Relaxed structures: I-43d Th3P4(100) on Fdd2 Ba3P4(110)

2 cells of Th3P4(100) on 2 of Ba3P4(110), with [01-1] along [1-10]; the film is strained by +1.1% and −4.0% in the plane and +1.4% along its normal. The learned potential PET-MAD placed the film on the substrate, for up to three pairs of terminations. DFT then relaxed up to 6 Å on each side of the interface, with the rest of the substrate held and the rest of the film rigid, and the same atoms of each slab alone.

The interface (48 Ba, 152 P and 66 Th atoms), relaxed in r2SCAN+rVV10:
266
Lattice="0 11.7431 0 -12.3677 0 0 0 0 60.48" pbc="T T F"
P -12.071 8.518 6.654
P -5.887 8.518 6.654
Ba -10.835 5.775 7.377
Ba -4.651 5.775 7.377
Ba -12.233 11.534 7.366
Ba -6.05 11.534 7.366
P -6.247 2.965 8.279
P -0.063 2.965 8.279
P -7.561 4.76 8.335
P -1.377 4.76 8.335
P -10.735 8.858 8.35
P -4.551 8.858 8.35
Ba -7.697 8.109 9.178
Ba -1.513 8.109 9.178
Ba -9.271 2.466 9.529
Ba -3.087 2.466 9.529
P -7.668 11.541 10.016
P -1.484 11.541 10.016
P -6.213 1.508 10.075
P -0.029 1.508 10.075
P -10.835 7.465 10.2
P -4.651 7.465 10.2
Ba -12.326 4.645 11.249
Ba -6.142 4.645 11.249
Ba -10.772 10.559 11.156
Ba -4.588 10.559 11.156
P -12.238 7.81 11.902
P -6.054 7.81 11.902
P -9.146 3.838 12.37
P -2.962 3.838 12.37
Ba -9.222 7.019 13.008
Ba -3.039 7.019 13.008
Ba -7.677 1.049 13.129
Ba -1.493 1.049 13.129
P -10.692 0.127 14.128
P -4.508 0.127 14.128
P -7.768 4.169 14.08
P -1.584 4.169 14.08
P -9.314 10.128 14.151
P -3.13 10.128 14.151
Ba -10.819 3.485 15.01
Ba -4.635 3.485 15.01
Ba -12.365 9.356 15.01
Ba -6.181 9.356 15.01
P -7.768 2.8 15.941
P -1.584 2.8 15.941
P -10.692 6.842 15.893
P -4.508 6.842 15.893
P -9.314 8.584 15.869
P -3.13 8.584 15.869
Ba -7.677 5.92 16.892
Ba -1.493 5.92 16.892
Ba -9.222 11.694 17.012
Ba -3.039 11.694 17.012
P -9.146 3.132 17.651
P -2.962 3.132 17.651
P -12.238 10.903 18.119
P -6.054 10.903 18.119
Ba -12.314 2.341 18.757
Ba -6.13 2.341 18.757
Ba -10.768 8.114 18.878
Ba -4.585 8.114 18.878
P -10.86 11.234 19.829
P -4.676 11.234 19.829
P -6.222 5.45 19.9
P -0.038 5.45 19.9
P -7.6 7.192 19.877
P -1.416 7.192 19.877
Ba -9.273 4.678 20.759
Ba -3.089 4.678 20.759
Ba -7.727 10.55 20.759
Ba -1.543 10.55 20.759
P -7.6 2.164 21.642
P -1.416 2.164 21.642
P -6.222 3.906 21.618
P -0.038 3.906 21.618
P -10.86 9.865 21.69
P -4.676 9.865 21.69
Ba -10.768 1.242 22.641
Ba -4.585 1.242 22.641
Ba -12.314 7.016 22.761
Ba -6.13 7.016 22.761
P -12.238 10.197 23.4
P -6.054 10.197 23.4
P -2.915 6.284 23.639
P -9.28 6.23 24.279
Ba -3.154 9.458 24.438
Ba -1.382 3.522 24.537
Ba -7.847 3.405 24.741
Ba -9.082 9.462 24.677
P -1.628 6.726 25.424
P -3.092 0.799 25.506
P -4.387 2.579 25.675
P -7.692 6.498 25.776
P -10.9 2.457 25.888
P -9.374 0.814 26.013
Ba -0.064 11.487 26.137
Ba -4.615 5.682 26.171
P -4.767 9.546 27.125
P -1.442 5.338 27.159
P -3.206 11.124 27.241
Ba -6.151 0.575 27.387
Ba -10.644 6.11 27.363
P -10.697 9.272 27.463
P -7.459 4.934 27.659
P -9.404 11.064 27.746
Ba -2.193 2.419 28.148
Ba -2.098 8.308 28.227
Ba -7.326 8.336 28.474
P -3.027 5.426 28.699
Ba -9.704 2.561 28.853
P -8.251 5.449 29.694
Th -5.451 4.399 30.096
Th -11.297 10.162 30.173
P -6.839 1.908 30.295
P -0.394 7.838 30.713
P -9.225 8.747 30.947
P -3.255 2.747 30.959
Th -1.687 5.27 31.336
Th -7.768 11.2 31.442
P -10.389 0.788 31.537
P -11.661 3.76 31.478
P -4.261 6.637 31.584
P -5.478 9.616 31.599
Th -8.733 3.184 32.247
Th -0.984 1.483 32.347
Th -7.147 7.287 32.346
Th -2.589 8.952 32.354
P -6.312 4.575 32.937
P -0.162 10.523 32.925
P -9.454 5.763 33.109
P -3.25 11.587 33.086
Th -4.779 2.207 33.4
Th -11.018 8.107 33.376
P -7.322 0.903 33.811
P -2.288 3.705 33.839
P -1.161 6.718 33.83
P -8.486 9.579 33.862
Th -10.244 0.057 34.45
Th -11.766 4.441 34.455
Th -4.059 5.917 34.477
Th -5.587 10.302 34.475
P -0.188 1.707 35.148
P -9.447 2.781 35.121
P -6.369 7.556 35.165
P -3.276 8.646 35.174
Th -7.91 5.17 35.618
Th -1.716 11.046 35.603
P -4.23 0.776 35.99
P -5.408 3.705 35.991
P -10.414 6.648 35.99
P -11.592 9.577 35.991
Th -7.154 1.486 36.675
Th -2.483 2.996 36.675
Th -0.97 7.357 36.675
Th -8.667 8.868 36.675
P -0.159 4.639 37.359
P -3.298 5.713 37.358
P -6.343 10.511 37.359
P -9.482 11.584 37.358
Th -11.001 2.241 37.781
Th -4.817 8.112 37.781
P -1.146 0.805 38.18
P -8.492 3.678 38.18
P -7.33 6.676 38.18
P -2.308 9.549 38.18
Th -4.049 0.049 38.86
Th -5.591 4.434 38.86
Th -10.233 5.92 38.86
Th -11.775 10.306 38.86
P -6.349 1.694 39.551
P -3.288 2.788 39.552
P -0.165 7.566 39.551
P -9.472 8.659 39.552
Th -1.73 5.179 39.971
Th -7.913 11.05 39.971
P -10.414 0.776 40.376
P -11.592 3.705 40.377
P -4.23 6.648 40.376
P -5.408 9.577 40.377
Th -0.97 1.486 41.061
Th -8.667 2.996 41.061
Th -7.154 7.357 41.061
Th -2.483 8.868 41.061
P -6.343 4.639 41.745
P -9.482 5.713 41.744
P -0.159 10.511 41.745
P -3.298 11.584 41.744
Th -4.817 2.241 42.167
Th -11.001 8.112 42.167
P -7.33 0.805 42.566
P -2.308 3.678 42.566
P -1.146 6.676 42.566
P -8.492 9.549 42.566
Th -10.233 0.049 43.246
Th -11.775 4.434 43.246
Th -4.049 5.92 43.246
Th -5.591 10.306 43.246
P -0.165 1.694 43.937
P -9.472 2.788 43.938
P -6.349 7.566 43.937
P -3.288 8.659 43.938
Th -7.913 5.179 44.357
Th -1.73 11.05 44.357
P -4.23 0.776 44.762
P -5.408 3.705 44.762
P -10.414 6.648 44.762
P -11.592 9.577 44.762
Th -7.154 1.486 45.447
Th -2.483 2.996 45.447
Th -0.97 7.357 45.447
Th -8.667 8.868 45.447
P -0.159 4.639 46.131
P -3.298 5.713 46.13
P -6.343 10.511 46.131
P -9.482 11.584 46.13
Th -11.001 2.241 46.553
Th -4.817 8.112 46.553
P -1.146 0.805 46.952
P -8.492 3.678 46.952
P -7.33 6.676 46.952
P -2.308 9.549 46.952
Th -4.049 0.049 47.632
Th -5.591 4.434 47.632
Th -10.233 5.92 47.632
Th -11.775 10.306 47.632
P -6.349 1.694 48.322
P -3.288 2.788 48.324
P -0.165 7.566 48.322
P -9.472 8.659 48.324
Th -1.739 5.178 48.754
Th -7.923 11.05 48.754
P -11.592 3.733 49.146
P -5.408 9.605 49.146
P -10.405 0.754 49.185
P -4.222 6.626 49.185
Th -0.974 1.516 49.789
Th -8.638 2.979 49.816
Th -7.158 7.387 49.789
Th -2.454 8.851 49.816
P -6.368 4.649 50.462
P -9.512 5.738 50.464
P -0.184 10.52 50.462
P -3.329 11.61 50.464
Th -4.753 2.292 50.98
Th -10.937 8.163 50.98
P -7.263 0.75 51.299
P -1.079 6.621 51.299
P -2.307 3.721 51.365
P -8.491 9.592 51.365
Th -10.255 0.076 51.995
Th -11.777 4.292 51.977
Th -4.071 5.948 51.995
Th -5.593 10.163 51.977
P -0.184 1.664 52.611
P -6.368 7.536 52.611
P -9.351 2.801 52.793
P -3.167 8.672 52.793
Th -8.047 5.348 52.894
Th -1.863 11.22 52.894
P -5.594 3.917 53.536
P -11.778 9.789 53.536
P -4.484 0.45 53.69
P -10.668 6.322 53.69
Th -6.932 1.661 53.875
Th -0.749 7.533 53.875

The strained slab of I-43d Th3P4(100) alone (88 P and 66 Th atoms), relaxed in r2SCAN+rVV10:
154
Lattice="0 11.7431 0 -12.3677 0 0 0 0 38.4" pbc="T T F"
Th -5.293 4.253 7.396
Th -11.477 10.125 7.396
P -6.789 2.004 7.596
P -0.606 7.875 7.595
P -3.077 2.871 7.849
P -9.261 8.743 7.849
Th -1.572 5.294 8.457
Th -7.756 11.166 8.457
P -10.387 0.712 8.567
P -4.203 6.583 8.567
P -11.648 3.766 8.757
P -5.464 9.637 8.757
Th -8.814 3.079 9.322
Th -2.63 8.951 9.322
Th -0.944 1.502 9.392
Th -7.128 7.374 9.392
P -6.368 4.604 9.986
P -0.184 10.476 9.986
P -9.397 5.752 10.116
P -3.213 11.623 10.116
Th -4.796 2.199 10.436
Th -10.98 8.07 10.436
P -7.332 0.874 10.876
P -2.306 3.7 10.896
P -1.148 6.745 10.876
P -8.49 9.571 10.896
Th -10.241 0.039 11.515
Th -4.057 5.911 11.515
Th -11.754 4.446 11.554
Th -5.57 10.317 11.554
P -0.186 1.691 12.206
P -9.447 2.767 12.208
P -6.37 7.562 12.206
P -3.263 8.639 12.208
Th -7.901 5.169 12.652
Th -1.717 11.041 12.652
P -4.227 0.776 13.044
P -5.404 3.705 13.045
P -10.411 6.648 13.044
P -11.588 9.577 13.045
Th -7.15 1.486 13.729
Th -2.48 2.996 13.729
Th -0.967 7.358 13.729
Th -8.664 8.868 13.729
P -0.156 4.639 14.414
P -3.294 5.713 14.413
P -6.34 10.511 14.414
P -9.478 11.584 14.413
Th -10.997 2.241 14.835
Th -4.813 8.113 14.835
P -1.142 0.805 15.235
P -8.489 3.678 15.234
P -7.326 6.677 15.235
P -2.305 9.55 15.234
Th -4.046 0.049 15.915
Th -5.587 4.435 15.915
Th -10.23 5.921 15.915
Th -11.771 10.306 15.915
P -6.346 1.695 16.605
P -3.284 2.788 16.606
P -0.162 7.566 16.605
P -9.468 8.66 16.606
Th -1.726 5.179 17.026
Th -7.91 11.05 17.026
P -10.411 0.776 17.43
P -11.588 3.705 17.431
P -4.227 6.648 17.43
P -5.404 9.577 17.431
Th -0.967 1.486 18.115
Th -8.664 2.996 18.115
Th -7.15 7.358 18.115
Th -2.48 8.868 18.115
P -6.34 4.639 18.8
P -9.478 5.713 18.799
P -0.156 10.511 18.8
P -3.294 11.584 18.799
Th -4.813 2.241 19.221
Th -10.997 8.113 19.221
P -7.326 0.805 19.621
P -2.305 3.678 19.62
P -1.142 6.677 19.621
P -8.489 9.55 19.62
Th -10.23 0.049 20.301
Th -11.771 4.435 20.301
Th -4.046 5.921 20.301
Th -5.587 10.306 20.301
P -0.162 1.695 20.991
P -9.468 2.788 20.992
P -6.346 7.566 20.991
P -3.284 8.66 20.992
Th -7.91 5.179 21.412
Th -1.726 11.05 21.412
P -4.227 0.776 21.816
P -5.404 3.705 21.817
P -10.411 6.648 21.816
P -11.588 9.577 21.817
Th -7.15 1.486 22.501
Th -2.48 2.996 22.501
Th -0.967 7.358 22.501
Th -8.664 8.868 22.501
P -0.156 4.639 23.186
P -3.294 5.713 23.185
P -6.34 10.511 23.186
P -9.478 11.584 23.185
Th -10.997 2.241 23.607
Th -4.813 8.113 23.607
P -1.142 0.805 24.007
P -8.489 3.678 24.006
P -7.326 6.677 24.007
P -2.305 9.55 24.006
Th -4.046 0.049 24.686
Th -5.587 4.435 24.687
Th -10.23 5.921 24.686
Th -11.771 10.306 24.687
P -6.346 1.695 25.377
P -3.284 2.788 25.378
P -0.162 7.566 25.377
P -9.468 8.66 25.378
Th -1.736 5.178 25.809
Th -7.92 11.05 25.809
P -10.402 0.754 26.239
P -11.589 3.733 26.201
P -4.218 6.626 26.239
P -5.405 9.605 26.201
Th -0.97 1.516 26.844
Th -7.154 7.387 26.844
Th -8.635 2.979 26.871
Th -2.451 8.851 26.871
P -6.364 4.649 27.517
P -9.509 5.738 27.519
P -0.18 10.52 27.517
P -3.325 11.61 27.519
Th -4.75 2.292 28.034
Th -10.934 8.163 28.034
P -7.26 0.75 28.354
P -2.304 3.721 28.419
P -1.076 6.622 28.354
P -8.487 9.592 28.419
Th -10.251 0.076 29.05
Th -11.773 4.292 29.031
Th -4.067 5.948 29.05
Th -5.589 10.163 29.031
P -0.181 1.664 29.666
P -6.365 7.536 29.666
P -9.347 2.801 29.848
P -3.163 8.672 29.848
Th -8.043 5.348 29.949
Th -1.859 11.22 29.949
P -5.59 3.918 30.59
P -11.774 9.789 30.59
P -4.48 0.45 30.744
P -10.664 6.322 30.744
Th -6.929 1.662 30.93
Th -0.745 7.533 30.93
